Relaxed structures from a DFT study of interstitial Cu at the 30° Shockley partial in Ge (Fd-3m)

They can include metastable forms and reference structures, such as a clean host or a free molecule. Learned potentials proposed many of the starting structures, and made any amorphous part.

The defect in the dipole's cell (CuGe576, charge -1), relaxed in r2SCAN:
577
Lattice="21.4749 -19.7064 0.976 20.3655 19.7064 -0.8394 0 0 16.0607" pbc="T T T"
Ge 12.513 9.428 -0.332
Ge 28.774 10.241 -0.291
Ge 17.223 6.145 -0.16
Ge 26.494 6.959 -0.181
Ge 26.471 9.408 -0.197
Ge 14.852 10.245 -0.218
Ge 14.876 12.718 -0.201
Ge 17.277 3.687 -0.088
Ge 24.243 3.68 -0.067
Ge 24.188 6.135 -0.13
Ge 19.545 6.958 -0.13
Ge 19.525 9.416 -0.15
Ge 21.845 10.233 -0.145
Ge 21.855 12.691 -0.12
Ge 17.221 13.52 -0.13
Ge 24.17 13.511 -0.146
Ge 17.282 15.981 -0.059
Ge 24.211 15.969 -0.083
Ge 21.939 2.859 -0.043
Ge 19.625 16.808 -0.032
Ge 19.745 -0.417 0.093
Ge 15.196 0.404 0.078
Ge 22.045 0.403 0.074
Ge 19.885 -2.873 0.198
Ge 12.934 -0.432 0.155
Ge 12.969 -2.904 0.286
Ge 26.872 -2.866 0.286
Ge 29.323 -6.947 0.434
Ge 10.747 -6.309 0.455
Ge 31.656 -6.084 0.537
Ge 10.741 -3.901 0.456
Ge 31.653 -3.588 0.482
Ge 8.41 -7.032 0.576
Ge 6.146 -2.893 0.695
Ge 34.025 -2.81 0.851
Ge 6.215 -0.408 0.868
Ge 3.963 0.431 0.963
Ge 41.31 -0.426 1.098
Ge 39.026 0.411 1.148
Ge 34.226 -0.346 1.224
Ge 4.238 2.889 1.196
Ge 6.606 3.69 1.278
Ge 6.649 6.158 1.368
Ge 34.555 3.75 1.471
Ge 34.576 6.191 1.523
Ge 8.997 6.946 1.582
Ge 11.345 10.279 1.646
Ge 32.24 3.005 1.703
Ge 29.939 7.035 1.692
Ge 29.932 9.465 1.704
Ge 9.603 -0.655 1.791
Ge 11.435 2.811 1.755
Ge 13.754 3.673 1.835
Ge 13.711 6.139 1.75
Ge 27.657 6.154 1.822
Ge 16.04 6.961 1.829
Ge 16.028 9.425 1.802
Ge 25.313 10.225 1.821
Ge 25.313 12.675 1.842
Ge 18.456 2.862 1.945
Ge 27.703 3.699 1.889
Ge 20.711 6.136 1.888
Ge 23.025 6.953 1.877
Ge 23.001 9.408 1.859
Ge 18.359 10.237 1.853
Ge 18.378 12.698 1.878
Ge 20.705 13.516 1.897
Ge 23.084 16.805 1.949
Ge 25.408 2.868 1.95
Ge 20.769 3.68 1.953
Ge 20.761 15.975 1.966
Ge 16.284 -0.421 2.138
Ge 23.22 -0.418 2.094
Ge 30.07 -0.382 2.081
Ge 11.749 0.384 2.135
Ge 18.583 0.407 2.098
Ge 25.507 0.412 2.075
Ge 18.766 -16.823 2.177
Ge 21.087 -15.989 2.16
Ge 21.136 -13.53 2.24
Ge 21.061 -3.693 2.218
Ge 16.419 -2.877 2.228
Ge 23.371 -2.873 2.228
Ge 16.518 -12.697 2.294
Ge 23.462 -12.709 2.26
Ge 16.52 -10.246 2.326
Ge 23.478 -10.247 2.295
Ge 18.831 -9.425 2.289
Ge 25.806 -9.431 2.347
Ge 18.807 -6.97 2.28
Ge 25.794 -6.967 2.33
Ge 14.17 -6.168 2.344
Ge 21.119 -6.15 2.273
Ge 14.127 -3.714 2.292
Ge 28.078 -3.675 2.337
Ge 28.122 -6.141 2.414
Ge 9.583 -3.013 2.429
Ge 30.398 -2.811 2.422
Ge 32.236 0.65 2.35
Ge 30.492 -10.274 2.516
Ge 11.892 -9.463 2.453
Ge 11.88 -7.025 2.477
Ge 32.839 -6.94 2.578
Ge 7.254 -6.217 2.602
Ge 7.278 -3.779 2.647
Ge 35.189 -6.149 2.771
Ge 35.231 -3.679 2.841
Ge 7.582 0.375 2.797
Ge 37.608 -2.891 2.93
Ge 2.858 -0.428 2.962
Ge 0.583 0.417 3.012
Ge 37.891 -0.431 3.139
Ge 35.622 0.394 3.18
Ge 7.803 2.825 3.269
Ge 35.692 2.875 3.425
Ge 10.176 6.084 3.626
Ge 33.427 7.001 3.556
Ge 10.173 3.587 3.687
Ge 31.105 3.88 3.701
Ge 31.086 6.288 3.693
Ge 12.51 6.943 3.729
Ge 12.514 9.429 3.682
Ge 28.776 10.259 3.733
Ge 26.498 6.965 3.837
Ge 26.474 9.417 3.821
Ge 14.853 10.243 3.796
Ge 14.876 12.714 3.813
Ge 14.948 2.855 3.888
Ge 28.872 2.888 3.892
Ge 17.27 3.681 3.929
Ge 17.216 6.141 3.856
Ge 24.192 6.14 3.887
Ge 19.54 6.957 3.886
Ge 19.524 9.416 3.865
Ge 21.845 10.234 3.87
Ge 21.86 12.693 3.894
Ge 17.218 13.518 3.886
Ge 24.18 13.514 3.867
Ge 24.229 15.973 3.929
Ge 21.945 2.862 3.975
Ge 24.248 3.685 3.954
Ge 17.276 15.978 3.959
Ge 19.615 16.807 3.985
Ge 19.776 -0.415 4.103
Ge 26.645 -0.405 4.115
Ge 15.073 0.402 4.125
Ge 22.067 0.407 4.091
Ge 28.921 0.419 4.091
Ge 22.228 -16.816 4.158
Ge 17.63 -15.987 4.208
Ge 24.565 -15.985 4.187
Ge 17.59 -3.699 4.237
Ge 19.89 -2.871 4.213
Ge 12.767 -0.456 4.233
Ge 17.666 -13.529 4.281
Ge 24.622 -13.523 4.27
Ge 19.982 -12.706 4.257
Ge 26.96 -12.71 4.34
Ge 19.991 -10.247 4.293
Ge 15.363 -9.428 4.344
Ge 22.31 -9.427 4.3
Ge 15.342 -6.978 4.34
Ge 22.29 -6.968 4.289
Ge 17.646 -6.153 4.289
Ge 24.611 -6.151 4.321
Ge 24.557 -3.692 4.259
Ge 12.971 -2.903 4.308
Ge 26.872 -2.855 4.306
Ge 13.065 -10.273 4.426
Ge 26.986 -10.24 4.369
Ge 29.332 -6.939 4.449
Ge 29.324 -9.424 4.494
Ge 10.698 -6.173 4.481
Ge 31.671 -6.081 4.548
Ge 10.684 -3.711 4.489
Ge 31.682 -3.585 4.495
Ge 8.4 -7.008 4.599
Ge 6.189 -2.928 4.704
Ge 6.407 -0.46 4.82
Ge 34.081 -2.844 4.856
Ge 4.107 0.407 4.935
Ge 32.312 0.646 4.941
Ge 41.267 -0.427 5.133
Ge 34.468 -0.409 5.195
Ge 38.996 0.415 5.186
Ge 4.258 2.878 5.2
Ge 6.618 3.682 5.274
Ge 6.658 6.153 5.372
Ge 34.587 3.765 5.463
Ge 34.59 6.203 5.538
Ge 32.286 2.999 5.625
Ge 9.002 6.944 5.592
Ge 29.937 7.042 5.723
Ge 29.933 9.47 5.728
Ge 11.346 10.279 5.66
Ge 11.404 2.794 5.785
Ge 13.7 6.128 5.77
Ge 27.658 6.151 5.84
Ge 16.032 6.954 5.846
Ge 16.025 9.42 5.818
Ge 25.31 10.224 5.839
Ge 13.736 3.655 5.856
Ge 27.715 3.693 5.903
Ge 20.711 6.138 5.902
Ge 23.024 6.955 5.893
Ge 22.999 9.408 5.876
Ge 18.357 10.234 5.869
Ge 18.378 12.696 5.893
Ge 25.307 12.673 5.865
Ge 20.706 13.517 5.91
Ge 30.299 -0.33 6.047
Ge 18.458 2.864 5.958
Ge 25.416 2.867 5.969
Ge 20.768 3.683 5.967
Ge 20.763 15.977 5.977
Ge 23.09 16.809 5.957
Ge 16.317 -0.422 6.106
Ge 23.216 -0.417 6.124
Ge 18.603 0.409 6.086
Ge 25.505 0.411 6.111
Ge 18.764 -16.818 6.195
Ge 21.086 -15.983 6.18
Ge 21.062 -3.691 6.235
Ge 16.422 -2.878 6.235
Ge 23.372 -2.871 6.246
Ge 21.136 -13.525 6.257
Ge 16.529 -12.688 6.305
Ge 23.461 -12.699 6.277
Ge 16.525 -10.239 6.341
Ge 23.482 -10.238 6.311
Ge 18.835 -9.421 6.306
Ge 18.808 -6.967 6.299
Ge 25.807 -6.953 6.345
Ge 21.12 -6.148 6.29
Ge 14.133 -3.716 6.313
Ge 28.109 -3.644 6.348
Ge 11.576 0.357 6.257
Ge 11.894 -9.466 6.436
Ge 25.812 -9.419 6.364
Ge 11.885 -7.03 6.438
Ge 14.176 -6.17 6.352
Ge 28.138 -6.118 6.425
Ge 30.445 -2.781 6.43
Ge 30.494 -10.275 6.529
Ge 32.839 -6.939 6.597
Ge 7.246 -6.223 6.636
Ge 9.55 -3.001 6.58
Ge 7.256 -3.787 6.703
Ge 35.191 -6.162 6.791
Ge 35.241 -3.697 6.87
Ge 2.902 -0.422 6.928
Ge 7.401 0.414 6.92
Ge 37.606 -2.891 6.952
Ge 0.614 0.416 6.996
Ge 37.843 -0.426 7.173
Ge 9.534 -0.649 7.256
Ge 35.572 0.414 7.252
Ge 7.767 2.848 7.302
Ge 35.68 2.888 7.441
Ge 10.167 6.089 7.646
Ge 33.425 7.016 7.565
Ge 10.155 3.594 7.708
Ge 31.161 3.772 7.707
Ge 31.116 6.211 7.679
Ge 12.505 6.944 7.746
Ge 12.512 9.429 7.697
Ge 26.47 9.409 7.835
Ge 14.853 10.24 7.814
Ge 28.773 10.244 7.756
Ge 14.879 12.71 7.833
Ge 14.962 2.855 7.901
Ge 28.897 2.878 7.906
Ge 17.275 3.689 7.943
Ge 17.221 6.147 7.871
Ge 24.187 6.137 7.903
Ge 19.543 6.96 7.901
Ge 26.493 6.96 7.851
Ge 19.523 9.418 7.882
Ge 21.844 10.235 7.886
Ge 21.852 12.693 7.912
Ge 17.22 13.52 7.903
Ge 24.168 13.513 7.886
Ge 24.208 15.97 7.949
Ge 21.939 2.86 7.988
Ge 24.243 3.683 7.965
Ge 17.282 15.981 7.978
Ge 19.624 16.809 8.002
Ge 19.741 -0.416 8.126
Ge 26.746 -0.391 8.101
Ge 15.194 0.405 8.109
Ge 22.039 0.404 8.11
Ge 29.077 0.419 8.099
Ge 22.236 -16.817 8.168
Ge 17.625 -15.987 8.227
Ge 24.575 -15.988 8.192
Ge 19.884 -2.871 8.229
Ge 12.933 -0.431 8.187
Ge 17.666 -13.528 8.298
Ge 24.626 -13.526 8.279
Ge 19.982 -12.705 8.274
Ge 19.993 -10.246 8.308
Ge 22.312 -9.424 8.316
Ge 22.296 -6.965 8.303
Ge 17.637 -6.15 8.305
Ge 24.618 -6.145 8.335
Ge 17.583 -3.694 8.253
Ge 24.569 -3.686 8.271
Ge 12.968 -2.903 8.317
Ge 26.886 -2.846 8.314
Ge 26.966 -12.718 8.35
Ge 13.051 -10.246 8.44
Ge 26.988 -10.245 8.381
Ge 15.36 -9.428 8.36
Ge 15.333 -6.979 8.357
Ge 29.326 -9.424 8.506
Ge 29.334 -6.937 8.462
Ge 10.746 -6.307 8.487
Ge 10.741 -3.9 8.488
Ge 31.685 -3.576 8.512
Ge 8.41 -7.03 8.616
Ge 31.67 -6.075 8.566
Ge 6.144 -2.893 8.729
Ge 34.082 -2.849 8.877
Ge 6.211 -0.407 8.9
Ge 3.958 0.43 8.995
Ge 41.299 -0.424 9.137
Ge 32.233 0.591 9.062
Ge 34.425 -0.415 9.245
Ge 39.01 0.409 9.198
Ge 4.236 2.889 9.226
Ge 6.604 3.69 9.309
Ge 6.648 6.158 9.398
Ge 34.582 3.765 9.487
Ge 34.585 6.202 9.546
Ge 8.996 6.945 9.612
Ge 32.3 2.952 9.698
Ge 29.962 6.995 9.719
Ge 29.943 9.436 9.737
Ge 11.345 10.277 9.676
Ge 9.602 -0.655 9.822
Ge 11.434 2.812 9.785
Ge 13.71 6.14 9.781
Ge 27.664 6.149 9.847
Ge 16.027 9.427 9.838
Ge 13.753 3.673 9.866
Ge 27.71 3.696 9.901
Ge 20.71 6.137 9.919
Ge 16.038 6.962 9.862
Ge 23.023 6.954 9.909
Ge 23 9.409 9.891
Ge 18.358 10.238 9.885
Ge 25.313 10.225 9.852
Ge 18.375 12.699 9.912
Ge 25.313 12.675 9.873
Ge 20.703 13.517 9.929
Ge 18.455 2.862 9.975
Ge 25.415 2.863 9.974
Ge 20.767 3.68 9.983
Ge 20.758 15.976 10
Ge 23.081 16.806 9.981
Ge 23.236 -0.417 10.116
Ge 18.58 0.407 10.13
Ge 25.533 0.406 10.082
Ge 18.764 -16.821 10.21
Ge 21.088 -15.989 10.193
Ge 21.064 -3.692 10.246
Ge 16.282 -0.421 10.169
Ge 30.276 -0.385 10.194
Ge 11.748 0.384 10.166
Ge 21.136 -13.529 10.272
Ge 16.525 -12.692 10.321
Ge 23.463 -12.708 10.291
Ge 23.48 -10.245 10.326
Ge 18.834 -9.422 10.319
Ge 18.81 -6.968 10.309
Ge 21.121 -6.148 10.301
Ge 14.127 -3.715 10.322
Ge 16.418 -2.878 10.259
Ge 23.374 -2.872 10.254
Ge 16.524 -10.242 10.355
Ge 25.809 -9.428 10.376
Ge 25.8 -6.962 10.358
Ge 14.17 -6.17 10.375
Ge 28.13 -6.135 10.44
Ge 28.094 -3.666 10.36
Ge 30.491 -10.274 10.545
Ge 11.893 -9.467 10.482
Ge 11.88 -7.028 10.507
Ge 9.583 -3.012 10.461
Ge 30.431 -2.83 10.466
Ge 32.837 -6.943 10.612
Ge 7.254 -6.217 10.639
Ge 7.278 -3.779 10.681
Ge 35.19 -6.164 10.809
Ge 7.582 0.377 10.827
Ge 35.239 -3.699 10.887
Ge 37.606 -2.893 10.971
Ge 2.852 -0.428 10.995
Ge 0.574 0.415 11.051
Ge 37.864 -0.432 11.203
Ge 35.598 0.436 11.239
Ge 7.803 2.826 11.299
Ge 35.683 2.907 11.464
Ge 33.427 6.989 11.581
Cu 32.326 0.492 11.679
Ge 10.172 3.587 11.717
Ge 31.13 3.759 11.716
Ge 10.175 6.085 11.657
Ge 31.114 6.197 11.712
Ge 12.513 9.429 11.714
Ge 12.509 6.944 11.76
Ge 26.476 9.414 11.849
Ge 14.851 10.246 11.833
Ge 28.784 10.241 11.762
Ge 14.948 2.855 11.919
Ge 28.859 2.889 11.917
Ge 17.216 6.141 11.888
Ge 24.195 6.138 11.915
Ge 19.539 6.956 11.917
Ge 26.502 6.962 11.862
Ge 19.523 9.416 11.896
Ge 21.844 10.234 11.901
Ge 14.872 12.718 11.857
Ge 21.86 12.693 11.925
Ge 17.215 13.52 11.921
Ge 24.179 13.513 11.898
Ge 21.946 2.86 12.001
Ge 17.269 3.68 11.96
Ge 24.249 3.683 11.975
Ge 17.273 15.981 12
Ge 24.23 15.973 11.959
Ge 19.613 16.807 12.021
Ge 19.781 -0.417 12.13
Ge 26.677 -0.416 12.117
Ge 22.074 0.405 12.112
Ge 28.956 0.435 12.095
Ge 22.225 -16.818 12.192
Ge 17.632 -15.986 12.245
Ge 24.563 -15.986 12.219
Ge 19.89 -2.873 12.241
Ge 15.072 0.402 12.156
Ge 17.664 -13.529 12.315
Ge 24.619 -13.526 12.301
Ge 19.98 -12.706 12.289
Ge 19.99 -10.247 12.323
Ge 22.309 -9.428 12.33
Ge 22.29 -6.969 12.318
Ge 17.645 -6.156 12.318
Ge 24.611 -6.153 12.349
Ge 17.589 -3.701 12.266
Ge 24.557 -3.693 12.284
Ge 12.971 -2.905 12.339
Ge 26.875 -2.867 12.328
Ge 12.766 -0.457 12.264
Ge 26.958 -12.714 12.371
Ge 26.982 -10.245 12.399
Ge 15.361 -9.436 12.374
Ge 15.34 -6.983 12.37
Ge 13.061 -10.282 12.454
Ge 29.32 -9.431 12.523
Ge 29.324 -6.948 12.479
Ge 10.699 -6.177 12.511
Ge 10.684 -3.714 12.519
Ge 31.671 -3.613 12.537
Ge 8.404 -7.02 12.628
Ge 31.662 -6.1 12.587
Ge 6.189 -2.925 12.734
Ge 6.408 -0.458 12.849
Ge 34.052 -2.857 12.879
Ge 4.109 0.408 12.963
Ge 34.27 -0.399 13.133
Ge 41.257 -0.428 13.175
Ge 38.978 0.409 13.243
Ge 4.259 2.878 13.23
Ge 6.618 3.682 13.304
Ge 6.657 6.152 13.403
Ge 34.551 3.757 13.508
Ge 34.575 6.195 13.571
Ge 9.002 6.944 13.622
Ge 32.262 2.932 13.697
Ge 29.959 6.993 13.745
Ge 11.345 10.276 13.694
Ge 11.404 2.794 13.815
Ge 13.7 6.128 13.801
Ge 29.942 9.434 13.751
Ge 13.736 3.655 13.886
Ge 27.702 3.698 13.929
Ge 20.713 6.136 13.931
Ge 27.66 6.151 13.866
Ge 16.032 6.953 13.878
Ge 23.026 6.953 13.92
Ge 16.025 9.42 13.85
Ge 23 9.406 13.904
Ge 18.357 10.233 13.899
Ge 25.312 10.221 13.867
Ge 18.379 12.695 13.924
Ge 25.308 12.67 13.894
Ge 20.707 13.516 13.94
Ge 18.46 2.862 13.987
Ge 25.409 2.863 13.992
Ge 20.771 3.68 13.995
Ge 20.766 15.975 14.007
Ge 23.092 16.808 13.987
Ge 16.319 -0.423 14.136
Ge 23.224 -0.419 14.144
Ge 30.135 -0.378 14.101
Ge 18.606 0.407 14.114
Ge 25.519 0.406 14.119
Ge 18.758 -16.823 14.234
Ge 21.081 -15.987 14.214
Ge 21.131 -13.529 14.289
Ge 16.518 -12.698 14.34
Ge 23.456 -12.705 14.309
Ge 23.475 -10.245 14.342
Ge 18.83 -9.426 14.336
Ge 18.806 -6.97 14.329
Ge 21.118 -6.151 14.319
Ge 14.132 -3.719 14.343
Ge 21.06 -3.694 14.263
Ge 16.422 -2.88 14.265
Ge 23.371 -2.874 14.272
Ge 11.577 0.358 14.288
Ge 16.519 -10.246 14.373
Ge 25.805 -9.43 14.394
Ge 25.794 -6.967 14.375
Ge 14.175 -6.174 14.382
Ge 28.081 -3.677 14.376
Ge 32.35 0.582 14.357
Ge 11.894 -9.474 14.466
Ge 11.884 -7.036 14.468
Ge 28.122 -6.143 14.457
Ge 30.401 -2.815 14.46
Ge 30.492 -10.275 14.56
Ge 32.835 -6.944 14.633
Ge 9.551 -3.002 14.61
Ge 7.247 -6.224 14.66
Ge 7.257 -3.788 14.73
Ge 35.18 -6.138 14.828
Ge 35.221 -3.661 14.912
Ge 7.402 0.415 14.949
Ge 37.596 -2.878 14.988
Ge 2.909 -0.424 14.956
Ge 0.624 0.414 15.023
Ge 37.784 -0.411 15.227
Ge 35.465 0.413 15.241
Ge 9.535 -0.649 15.285
Ge 7.768 2.849 15.332
Ge 35.652 2.886 15.477
Ge 33.416 7.007 15.604
Ge 10.155 3.595 15.739
Ge 31.124 3.764 15.733
Ge 10.167 6.089 15.676
Ge 31.105 6.204 15.748
Ge 12.505 6.944 15.777
Ge 14.963 2.854 15.931
Ge 28.857 2.883 15.94
Ge 28.956 0.422 16.086
Ge 22.238 -16.819 16.199
Ge 24.575 -15.989 16.223
Ge 26.678 -0.413 16.152
Ge 17.607 -15.996 16.261
Ge 17.656 -13.536 16.331
Ge 24.625 -13.528 16.309
Ge 19.974 -12.711 16.306
Ge 19.988 -10.251 16.339
Ge 22.307 -9.43 16.346
Ge 22.289 -6.971 16.334
Ge 17.636 -6.152 16.335
Ge 17.583 -3.696 16.283
Ge 24.555 -3.694 16.302
Ge 26.965 -12.721 16.381
Ge 26.984 -10.249 16.412
Ge 15.356 -9.433 16.392
Ge 15.331 -6.982 16.388
Ge 24.61 -6.154 16.366
Ge 13.046 -10.253 16.473
Ge 29.321 -9.43 16.539
